Relaxed structures from a DFT study of the CsCl-type NiAl(110) / Si-terminated fluorite NiSi2(111) junction

They can include metastable forms and reference structures, such as a clean host or a free molecule. Learned potentials proposed many of the starting structures, and made any amorphous part.

The stack (Al60Ni104Si88), relaxed in r2SCAN under constraints:
252
Lattice="9.9984 0 0 -0.3599 13.8713 0 0 0 35" pbc="T T F"
Ni 1.636 1.156 6.5
Al 4.136 1.156 6.5
Ni 6.636 1.156 6.5
Al 9.135 1.156 6.5
Ni -0.09 3.468 6.5
Al 2.41 3.468 6.5
Ni 4.909 3.468 6.5
Al 7.409 3.468 6.5
Al 0.683 5.78 6.5
Ni 3.183 5.78 6.5
Al 5.682 5.78 6.5
Ni 8.182 5.78 6.5
Ni 1.456 8.092 6.5
Al 3.956 8.092 6.5
Ni 6.456 8.092 6.5
Al 8.955 8.092 6.5
Ni -0.27 10.403 6.5
Al 2.23 10.403 6.5
Ni 4.729 10.403 6.5
Al 7.229 10.403 6.5
Al 0.503 12.715 6.5
Ni 3.003 12.715 6.5
Al 5.503 12.715 6.5
Ni 8.002 12.715 6.5
Ni 0 0 8.522
Al 2.5 0 8.522
Ni 4.999 0 8.522
Al 7.499 0 8.522
Al 0.773 2.312 8.522
Ni 3.273 2.312 8.522
Al 5.772 2.312 8.522
Ni 8.272 2.312 8.522
Ni 1.546 4.624 8.522
Al 4.046 4.624 8.522
Ni 6.546 4.624 8.522
Al 9.045 4.624 8.522
Ni -0.18 6.936 8.522
Al 2.32 6.936 8.522
Ni 4.819 6.936 8.522
Al 7.319 6.936 8.522
Al 0.593 9.248 8.522
Ni 3.093 9.248 8.522
Al 5.592 9.248 8.522
Ni 8.092 9.248 8.522
Ni 1.367 11.559 8.522
Al 3.866 11.559 8.522
Ni 6.366 11.559 8.522
Al 8.865 11.559 8.522
Ni 1.618 1.154 10.536
Al 4.123 1.158 10.507
Ni 6.611 1.163 10.545
Al 9.121 1.154 10.54
Ni -0.069 3.46 10.536
Al 2.423 3.463 10.523
Ni 4.937 3.458 10.548
Al 7.429 3.466 10.521
Al 0.711 5.785 10.545
Ni 3.212 5.753 10.521
Al 5.706 5.778 10.522
Ni 8.216 5.794 10.529
Ni 1.472 8.104 10.547
Al 3.978 8.072 10.54
Ni 6.49 8.085 10.539
Al 2.215 10.416 10.545
Al 7.223 10.395 10.536
Ni 9.724 10.423 10.533
Al 0.473 12.729 10.548
Ni 2.953 12.73 10.547
Al 5.472 12.71 10.533
Ni 7.961 12.724 10.524
Al 8.973 8.106 10.55
Ni 4.718 10.389 10.555
Ni 4.875 0.005 12.495
Ni 3.272 2.282 12.484
Ni 8.292 2.336 12.538
Ni 6.628 4.654 12.492
Al 9.131 4.66 12.522
Al 2.399 6.878 12.503
Ni 3.094 9.225 12.548
Al 5.618 9.192 12.547
Al 0.59 9.287 12.534
Al 3.784 11.544 12.531
Ni 6.323 11.52 12.539
Al 8.781 11.613 12.522
Al 2.397 0.028 12.63
Al 7.415 0.04 12.564
Ni 9.93 0.005 12.584
Al 0.796 2.298 12.59
Ni 1.652 4.594 12.558
Al 4.125 4.567 12.6
Ni 4.909 6.876 12.571
Ni -0.138 6.991 12.605
Al 7.376 6.967 12.578
Ni 8.101 9.265 12.62
Ni 1.266 11.605 12.616
Al 5.78 2.322 12.658
Al 7.506 3.567 14.43
Ni 1.547 8.059 14.396
Ni 4.682 10.294 14.448
Ni 9.597 10.512 14.433
Al 5.375 12.679 14.404
Al 4.148 1.108 14.468
Al 9.088 1.214 14.533
Al 2.495 3.413 14.545
Ni 0.009 3.561 14.535
Al 5.787 5.731 14.531
Al 0.802 5.813 14.543
Ni 8.288 5.851 14.546
Al 3.965 8.019 14.512
Ni 7.847 12.757 14.484
Ni 3.262 5.702 14.61
Al 2.193 10.345 14.599
Al 7.135 10.424 14.648
Ni 2.955 12.687 14.559
Ni 6.425 8.04 14.712
Al 9.09 8.193 14.704
Ni 1.503 1.241 14.838
Ni 6.742 1.184 14.85
Al 0.461 12.715 14.752
Ni 4.976 3.394 15.113
Si 7.911 6.87 16.528
Si 5.338 9.389 16.452
Si 0.728 4.217 16.61
Si 4.344 5.417 16.603
Si 1.56 8.103 16.588
Si 8.944 10.662 16.575
Si 2.483 11.943 16.637
Si 6.186 13.239 16.614
Si 0.15 0.502 16.684
Si 3.637 1.904 16.692
Si 6.99 2.937 16.682
Ni 8.546 4.691 17.227
Ni 2.178 5.933 17.281
Ni 5.799 7.243 17.301
Ni 3.1 9.778 17.274
Ni 6.761 11.044 17.329
Ni 3.968 13.585 17.327
Ni 7.945 0.959 17.363
Ni 1.508 2.2 17.42
Ni 9.42 8.492 17.408
Ni 0.359 12.296 17.471
Ni 5.021 3.469 17.627
Si 0.036 6.363 18.03
Si 3.653 7.638 18.017
Si 4.576 11.439 18.029
Si 2.179 0.099 18.147
Si 9.304 2.644 18.066
Si 6.471 5.172 18.108
Si 7.283 8.914 18.074
Si 0.942 10.149 18.082
Si 8.193 12.697 18.089
Si 5.733 1.333 18.154
Si 2.859 3.898 18.16
Si 8.603 4.72 19.582
Si 2.209 5.976 19.613
Si 5.821 7.247 19.614
Si 3.067 9.754 19.598
Si 6.67 11.033 19.633
Si 7.847 0.937 19.667
Si 1.433 2.199 19.695
Si 9.426 8.5 19.676
Si 0.285 12.281 19.725
Si 3.886 13.535 19.651
Si 5.016 3.46 19.815
Ni 9.272 2.63 20.42
Ni 0.067 6.368 20.4
Ni 3.665 7.64 20.397
Ni 7.262 8.919 20.432
Ni 0.917 10.154 20.439
Ni 4.505 11.427 20.408
Ni 8.111 12.7 20.443
Ni 2.094 0.099 20.47
Ni 5.692 1.322 20.469
Ni 2.846 3.891 20.479
Ni 6.49 5.162 20.455
Si 9.92 0.508 21.21
Si 3.528 1.768 21.225
Si 7.129 3.031 21.215
Si 0.699 4.293 21.226
Si 4.317 5.563 21.213
Si 7.928 6.821 21.212
Si 1.525 8.047 21.2
Si 5.116 9.318 21.202
Si 8.744 10.581 21.199
Si 2.36 11.837 21.213
Si 5.957 13.087 21.219
Si 2.039 0.082 22.768
Si 5.642 1.343 22.768
Si 9.245 2.604 22.768
Si 2.85 3.865 22.768
Si 6.453 5.127 22.768
Si 0.058 6.388 22.768
Si 3.661 7.649 22.768
Si 7.264 8.91 22.768
Si 0.869 10.171 22.768
Si 4.472 11.432 22.768
Si 8.075 12.693 22.768
Ni 9.883 0.494 23.542
Ni 3.488 1.755 23.542
Ni 7.091 3.016 23.542
Ni 0.696 4.277 23.542
Ni 4.299 5.538 23.542
Ni 7.902 6.8 23.542
Ni 1.507 8.061 23.542
Ni 5.11 9.322 23.542
Ni 8.713 10.583 23.542
Ni 2.317 11.844 23.542
Ni 5.92 13.105 23.542
Si 7.729 0.906 24.316
Si 1.334 2.167 24.316
Si 4.937 3.428 24.316
Si 8.54 4.689 24.316
Si 2.144 5.95 24.316
Si 5.747 7.211 24.316
Si 9.351 8.472 24.316
Si 2.955 9.734 24.316
Si 6.558 10.995 24.316
Si 0.163 12.256 24.316
Si 3.766 13.517 24.316
Si 9.854 0.484 25.872
Si 3.458 1.745 25.872
Si 7.061 3.006 25.872
Si 0.666 4.267 25.872
Si 4.269 5.528 25.872
Si 7.872 6.789 25.872
Si 1.477 8.05 25.872
Si 5.08 9.311 25.872
Si 8.683 10.572 25.872
Si 2.288 11.833 25.872
Si 5.891 13.094 25.872
Ni 7.699 0.895 26.646
Ni 1.304 2.156 26.646
Ni 4.907 3.418 26.646
Ni 8.51 4.679 26.646
Ni 2.115 5.94 26.646
Ni 5.718 7.201 26.646
Ni 9.321 8.462 26.646
Ni 2.925 9.723 26.646
Ni 6.529 10.984 26.646
Ni 0.133 12.245 26.646
Ni 3.736 13.506 26.646
Si 1.942 0.046 27.42
Si 5.545 1.307 27.42
Si 9.148 2.568 27.42
Si 2.753 3.829 27.42
Si 6.356 5.09 27.42
Si -0.04 6.352 27.42
Si 3.563 7.613 27.42
Si 7.166 8.874 27.42
Si 0.771 10.135 27.42
Si 4.374 11.396 27.42
Si 7.977 12.657 27.42

The stack (Al60Ni104Si88), relaxed in r2SCAN under constraints:
252
Lattice="9.9984 0 0 -0.3599 13.8713 0 0 0 35" pbc="T T F"
Ni 1.636 1.156 6.5
Al 4.136 1.156 6.5
Ni 6.636 1.156 6.5
Al 9.135 1.156 6.5
Ni -0.09 3.468 6.5
Al 2.41 3.468 6.5
Ni 4.909 3.468 6.5
Al 7.409 3.468 6.5
Al 0.683 5.78 6.5
Ni 3.183 5.78 6.5
Al 5.682 5.78 6.5
Ni 8.182 5.78 6.5
Ni 1.456 8.092 6.5
Al 3.956 8.092 6.5
Ni 6.456 8.092 6.5
Al 8.955 8.092 6.5
Ni -0.27 10.403 6.5
Al 2.23 10.403 6.5
Ni 4.729 10.403 6.5
Al 7.229 10.403 6.5
Al 0.503 12.715 6.5
Ni 3.003 12.715 6.5
Al 5.503 12.715 6.5
Ni 8.002 12.715 6.5
Ni 0 0 8.522
Al 2.5 0 8.522
Ni 4.999 0 8.522
Al 7.499 0 8.522
Al 0.773 2.312 8.522
Ni 3.273 2.312 8.522
Al 5.772 2.312 8.522
Ni 8.272 2.312 8.522
Ni 1.546 4.624 8.522
Al 4.046 4.624 8.522
Ni 6.546 4.624 8.522
Al 9.045 4.624 8.522
Ni -0.18 6.936 8.522
Al 2.32 6.936 8.522
Ni 4.819 6.936 8.522
Al 7.319 6.936 8.522
Al 0.593 9.248 8.522
Ni 3.093 9.248 8.522
Al 5.592 9.248 8.522
Ni 8.092 9.248 8.522
Ni 1.367 11.559 8.522
Al 3.866 11.559 8.522
Ni 6.366 11.559 8.522
Al 8.865 11.559 8.522
Ni 1.669 1.128 10.522
Al 4.16 1.154 10.522
Ni 6.67 1.17 10.529
Al 9.165 1.159 10.545
Al 2.432 3.447 10.539
Ni -0.074 3.477 10.547
Ni 4.944 3.463 10.539
Al 7.426 3.483 10.55
Al 0.666 5.791 10.544
Al 5.676 5.774 10.538
Ni 8.174 5.802 10.539
Ni 1.405 8.105 10.545
Al 3.925 8.086 10.533
Ni 6.415 8.101 10.528
Al 2.215 10.407 10.509
Ni 4.703 10.41 10.548
Al 7.214 10.401 10.542
Ni 9.71 10.403 10.533
Al 0.517 12.71 10.524
Al 5.522 12.713 10.521
Ni 8.023 12.706 10.537
Ni 3.17 5.763 10.553
Al 8.922 8.107 10.55
Ni 3.031 12.706 10.552
Ni 5.078 0.03 12.492
Al 7.584 0.033 12.521
Al 0.854 2.249 12.503
Ni 1.548 4.595 12.547
Al 4.07 4.568 12.549
Al 9.042 4.659 12.532
Al 2.235 6.914 12.527
Ni 4.77 6.896 12.543
Al 7.226 6.994 12.536
Ni 2.966 9.247 12.494
Ni 1.356 11.527 12.49
Ni 6.381 11.58 12.538
Ni 3.361 2.251 12.569
Al 5.828 2.344 12.574
Ni 8.314 2.364 12.601
Ni 6.553 4.644 12.621
Ni 9.712 6.978 12.613
Al 0.486 9.271 12.624
Al 5.505 9.286 12.569
Ni 8.017 9.253 12.594
Al 8.882 11.545 12.59
Ni -0.256 13.836 12.561
Al 2.217 13.812 12.609
Al 3.87 11.568 12.661
Ni 0.002 3.429 14.394
Ni 8.056 5.882 14.432
Al 3.814 8.055 14.406
Al 5.6 12.82 14.428
Al 4.243 1.111 14.531
Ni 6.744 1.232 14.537
Al 9.251 1.187 14.54
Al 2.42 3.391 14.515
Ni 3.13 5.665 14.454
Ni 1.407 8.057 14.549
Ni 6.269 8.148 14.518
Al 2.234 10.351 14.465
Al 7.176 10.466 14.544
Ni 8.1 12.809 14.542
Ni 1.713 1.075 14.623
Al 0.642 5.716 14.592
Al 0.587 12.653 14.554
Ni 4.886 3.416 14.709
Al 7.548 3.567 14.703
Al 5.592 5.802 14.653
Al 8.914 8.081 14.75
Ni 4.832 10.443 14.84
Ni 9.589 10.475 14.812
Ni 3.073 12.641 15.107
Si 3.821 4.754 16.449
Si 6.391 2.232 16.531
Si 2.822 0.782 16.604
Si 0.04 3.462 16.585
Si 7.425 6.018 16.578
Si 0.968 7.307 16.629
Si 4.685 8.591 16.6
Si 8.856 13.452 16.61
Si 8.275 9.738 16.678
Si 1.77 11.145 16.697
Si 5.118 12.171 16.68
Ni 7.031 0.05 17.216
Ni 0.661 1.295 17.288
Ni 4.28 2.606 17.3
Ni 1.584 5.141 17.261
Ni 5.247 6.404 17.334
Ni 2.461 8.948 17.308
Ni 7.901 3.85 17.41
Ni 6.072 10.19 17.354
Ni 9.636 11.433 17.415
Ni 8.841 7.658 17.466
Ni 3.149 12.706 17.626
Si 8.516 1.723 18.029
Si 2.135 3.002 18.015
Si 3.06 6.801 18.022
Si 4.958 0.536 18.104
Si 5.765 4.275 18.076
Si 9.424 5.509 18.077
Si 6.679 8.059 18.089
Si 0.308 9.331 18.139
Si 3.862 10.565 18.147
Si 7.431 11.876 18.061
Si 0.986 13.132 18.161
Si 7.09 0.082 19.576
Si 0.694 1.339 19.615
Si 4.305 2.609 19.613
Si 1.553 5.116 19.59
Si 5.155 6.395 19.634
Si 2.374 8.897 19.64
Si 7.91 3.861 19.676
Si 8.77 7.644 19.721
Si 5.974 10.169 19.661
Si 9.559 11.432 19.692
Si 3.142 12.694 19.814
Ni 8.549 1.729 20.398
Ni 2.15 3.004 20.394
Ni 5.747 4.28 20.432
Ni 9.402 5.516 20.434
Ni 2.989 6.789 20.401
Ni 6.598 8.063 20.441
Ni 7.398 11.863 20.415
Ni 4.977 0.525 20.451
Ni 0.223 9.332 20.463
Ni 3.819 10.554 20.463
Ni 0.972 13.124 20.478
Si 2.803 0.926 21.209
Si 6.413 2.183 21.21
Si 0.01 3.409 21.197
Si 3.6 4.681 21.199
Si 7.23 5.943 21.195
Si 0.845 7.199 21.209
Si 4.443 8.449 21.215
Si 8.048 9.742 21.205
Si 1.655 11.001 21.22
Si 5.255 12.264 21.212
Si 8.824 13.525 21.223
Si 4.94 0.489 22.765
Si 8.543 1.75 22.765
Si 2.148 3.011 22.765
Si 5.751 4.272 22.765
Si 9.354 5.533 22.765
Si 2.958 6.794 22.765
Si 6.562 8.055 22.765
Si 0.166 9.316 22.765
Si 3.769 10.577 22.765
Si 7.372 11.839 22.765
Si 0.977 13.1 22.765
Ni 2.786 0.901 23.538
Ni 6.389 2.162 23.538
Ni -0.007 3.423 23.538
Ni 3.596 4.684 23.538
Ni 7.199 5.945 23.538
Ni 0.804 7.206 23.538
Ni 4.407 8.467 23.538
Ni 8.01 9.728 23.538
Ni 1.615 10.989 23.538
Ni 5.218 12.25 23.538
Ni 8.821 13.511 23.538
Si 7.027 0.052 24.312
Si 0.631 1.313 24.312
Si 4.234 2.574 24.312
Si 7.837 3.835 24.312
Si 1.442 5.096 24.312
Si 5.045 6.357 24.312
Si 8.648 7.618 24.312
Si 2.253 8.879 24.312
Si 5.856 10.14 24.312
Si 9.459 11.401 24.312
Si 3.064 12.662 24.312
Si 2.756 0.89 25.869
Si 6.359 2.151 25.869
Si -0.036 3.412 25.869
Si 3.567 4.673 25.869
Si 7.17 5.934 25.869
Si 0.774 7.195 25.869
Si 4.377 8.457 25.869
Si 7.98 9.718 25.869
Si 1.585 10.979 25.869
Si 5.188 12.24 25.869
Si 8.791 13.501 25.869
Ni 6.997 0.041 26.642
Ni 0.601 1.302 26.642
Ni 4.204 2.563 26.642
Ni 7.808 3.824 26.642
Ni 1.412 5.085 26.642
Ni 5.015 6.346 26.642
Ni 8.618 7.607 26.642
Ni 2.223 8.868 26.642
Ni 5.826 10.13 26.642
Ni 9.429 11.391 26.642
Ni 3.034 12.652 26.642
Si 4.842 0.453 27.416
Si 8.445 1.714 27.416
Si 2.05 2.975 27.416
Si 5.653 4.236 27.416
Si 9.256 5.497 27.416
Si 2.861 6.758 27.416
Si 6.464 8.019 27.416
Si 0.069 9.28 27.416
Si 3.672 10.541 27.416
Si 7.275 11.802 27.416
Si 0.879 13.064 27.416

The stack (Al59Ni103Si88), relaxed in r2SCAN under constraints:
250
Lattice="9.9984 0 0 -0.3599 13.8713 0 0 0 35" pbc="T T F"
Ni 1.636 1.156 6.5
Al 4.136 1.156 6.5
Ni 6.636 1.156 6.5
Al 9.135 1.156 6.5
Ni -0.09 3.468 6.5
Al 2.41 3.468 6.5
Ni 4.909 3.468 6.5
Al 7.409 3.468 6.5
Al 0.683 5.78 6.5
Ni 3.183 5.78 6.5
Al 5.682 5.78 6.5
Ni 8.182 5.78 6.5
Ni 1.456 8.092 6.5
Al 3.956 8.092 6.5
Ni 6.456 8.092 6.5
Al 8.955 8.092 6.5
Ni -0.27 10.403 6.5
Al 2.23 10.403 6.5
Ni 4.729 10.403 6.5
Al 7.229 10.403 6.5
Al 0.503 12.715 6.5
Ni 3.003 12.715 6.5
Al 5.503 12.715 6.5
Ni 8.002 12.715 6.5
Ni 0 0 8.522
Al 2.5 0 8.522
Ni 4.999 0 8.522
Al 7.499 0 8.522
Al 0.773 2.312 8.522
Ni 3.273 2.312 8.522
Al 5.772 2.312 8.522
Ni 8.272 2.312 8.522
Ni 1.546 4.624 8.522
Al 4.046 4.624 8.522
Ni 6.546 4.624 8.522
Al 9.045 4.624 8.522
Ni -0.18 6.936 8.522
Al 2.32 6.936 8.522
Ni 4.819 6.936 8.522
Al 7.319 6.936 8.522
Al 0.593 9.248 8.522
Ni 3.093 9.248 8.522
Al 5.592 9.248 8.522
Ni 8.092 9.248 8.522
Ni 1.367 11.559 8.522
Al 3.866 11.559 8.522
Ni 6.366 11.559 8.522
Al 8.865 11.559 8.522
Ni 1.657 1.13 10.52
Al 4.153 1.153 10.503
Ni 6.669 1.162 10.54
Al 9.146 1.153 10.536
Al 2.45 3.45 10.53
Ni -0.053 3.469 10.526
Al 7.438 3.478 10.539
Al 0.695 5.794 10.537
Ni 3.199 5.759 10.549
Al 5.693 5.775 10.535
Ni 8.193 5.813 10.525
Al 3.935 8.082 10.536
Ni 6.432 8.096 10.532
Al 2.201 10.423 10.535
Al 7.218 10.387 10.53
Ni 9.698 10.42 10.535
Al 0.503 12.715 10.528
Al 5.5 12.711 10.501
Ni 4.955 3.456 10.553
Ni 1.417 8.121 10.569
Al 8.925 8.126 10.563
Ni 4.674 10.405 10.56
Ni 3.002 12.708 10.565
Ni 8.003 12.712 10.554
Ni 5.009 0.005 12.417
Ni 6.353 11.533 12.423
Al 0.879 2.261 12.502
Ni 3.405 2.272 12.541
Ni 1.613 4.589 12.537
Al 9.087 4.659 12.477
Al 2.306 6.898 12.513
Al 7.286 7 12.537
Ni 3.002 9.261 12.514
Ni 1.307 11.582 12.535
Ni -0.322 13.858 12.532
Al 5.874 2.319 12.596
Ni 8.356 2.33 12.559
Al 4.112 4.576 12.568
Ni 6.594 4.661 12.585
Ni 4.822 6.898 12.56
Ni 9.775 6.993 12.586
Al 0.469 9.304 12.588
Al 5.502 9.276 12.565
Al 8.804 11.602 12.62
Al 2.172 13.866 12.65
Al 7.136 13.854 12.612
Ni 7.967 9.31 12.699
Al 3.901 11.591 12.743
Ni 0.005 3.509 14.371
Ni 8.183 5.839 14.405
Ni 1.473 8.069 14.444
Al 2.16 10.36 14.449
Ni 5.579 12.747 14.375
Al 4.378 1.021 14.463
Al 9.334 1.264 14.502
Al 2.422 3.313 14.496
Ni 3.179 5.641 14.502
Al 3.852 8.064 14.458
Ni 6.277 8.137 14.52
Al 7.544 3.552 14.578
Al 0.724 5.758 14.567
Al 5.693 5.779 14.633
Ni 9.523 10.5 14.636
Al 0.586 12.703 14.59
Ni 6.837 1.224 14.65
Ni 4.888 3.391 14.744
Al 8.979 8.094 14.741
Al 6.887 10.61 14.673
Ni 8.126 12.949 14.73
Ni 3.018 12.728 14.924
Si 0.388 3.563 16.539
Si 4.077 4.848 16.463
Si 7.706 6.203 16.539
Si 5.085 8.711 16.492
Si 5.633 12.42 16.502
Si 3.116 0.957 16.576
Si 6.691 2.359 16.585
Si 1.257 7.445 16.564
Si 8.546 9.922 16.602
Si 2.146 11.331 16.638
Si 9.251 13.697 16.634
Ni 2.814 9.102 17.132
Ni 1.879 5.303 17.212
Ni 7.44 0.243 17.253
Ni 8.229 4.018 17.319
Ni 5.553 6.544 17.312
Ni 6.407 10.357 17.332
Ni -0.03 11.605 17.307
Ni 1.041 1.481 17.394
Ni 4.601 2.762 17.357
Ni 9.136 7.841 17.414
Ni 3.562 12.852 17.473
Si 8.882 1.922 18.036
Si 2.47 3.19 18.022
Si 6.098 4.437 18.049
Si 9.732 5.68 18.009
Si 3.372 6.971 17.953
Si 0.646 9.502 18.03
Si 4.238 10.73 18.017
Si 7.781 12.038 18.034
Si 5.306 0.674 18.054
Si 6.989 8.218 18.074
Si 1.37 13.28 18.104
Si 1.879 5.288 19.545
Si 2.73 9.072 19.514
Si 7.445 0.25 19.57
Si 4.638 2.764 19.62
Si 8.246 4.031 19.606
Si 5.487 6.552 19.604
Si 6.319 10.337 19.623
Si -0.096 11.595 19.615
Si 1.043 1.509 19.652
Si 9.098 7.813 19.667
Si 3.512 12.852 19.695
Ni 3.32 6.969 20.339
Ni 5.318 0.67 20.405
Ni 8.886 1.917 20.384
Ni 2.492 3.193 20.39
Ni 6.098 4.439 20.396
Ni 9.73 5.681 20.373
Ni 6.932 8.223 20.41
Ni 0.577 9.497 20.378
Ni 4.156 10.719 20.382
Ni 7.753 12.028 20.385
Ni 1.341 13.269 20.418
Si 3.152 1.085 21.158
Si 6.747 2.34 21.17
Si 0.347 3.59 21.162
Si 3.945 4.865 21.154
Si 7.571 6.108 21.155
Si 1.181 7.37 21.153
Si 4.774 8.622 21.163
Si 8.399 9.904 21.152
Si 2.006 11.155 21.166
Si 5.598 12.417 21.159
Si 9.184 13.691 21.171
Si 5.284 0.656 22.717
Si 8.887 1.917 22.717
Si 2.491 3.178 22.717
Si 6.094 4.439 22.717
Si 9.698 5.7 22.717
Si 3.302 6.961 22.717
Si 6.905 8.222 22.717
Si 0.51 9.483 22.717
Si 4.113 10.744 22.717
Si 7.716 12.005 22.717
Si 1.321 13.266 22.717
Ni 3.129 1.068 23.49
Ni 6.732 2.329 23.49
Ni 0.337 3.59 23.49
Ni 3.94 4.851 23.49
Ni 7.543 6.112 23.49
Ni 1.148 7.373 23.49
Ni 4.751 8.634 23.49
Ni 8.354 9.895 23.49
Ni 1.959 11.156 23.49
Ni 5.562 12.417 23.49
Ni 9.165 13.678 23.49
Si 7.37 0.219 24.264
Si 0.975 1.48 24.264
Si 4.578 2.741 24.264
Si 8.181 4.002 24.264
Si 1.786 5.263 24.264
Si 5.389 6.524 24.264
Si 8.992 7.785 24.264
Si 2.597 9.046 24.264
Si 6.2 10.307 24.264
Si -0.196 11.568 24.264
Si 3.407 12.829 24.264
Si 3.1 1.057 25.821
Si 6.703 2.318 25.821
Si 0.307 3.579 25.821
Si 3.91 4.84 25.821
Si 7.513 6.101 25.821
Si 1.118 7.362 25.821
Si 4.721 8.623 25.821
Si 8.324 9.884 25.821
Si 1.929 11.145 25.821
Si 5.532 12.406 25.821
Si 9.135 13.667 25.821
Ni 7.34 0.208 26.594
Ni 0.945 1.469 26.594
Ni 4.548 2.73 26.594
Ni 8.151 3.991 26.594
Ni 1.756 5.252 26.594
Ni 5.359 6.513 26.594
Ni 8.962 7.774 26.594
Ni 2.567 9.035 26.594
Ni 6.17 10.296 26.594
Ni -0.226 11.557 26.594
Ni 3.378 12.818 26.594
Si 5.186 0.62 27.368
Si 8.789 1.881 27.368
Si 2.394 3.142 27.368
Si 5.997 4.403 27.368
Si 9.6 5.664 27.368
Si 3.205 6.925 27.368
Si 6.808 8.186 27.368
Si 0.412 9.447 27.368
Si 4.015 10.708 27.368
Si 7.619 11.969 27.368
Si 1.223 13.23 27.368
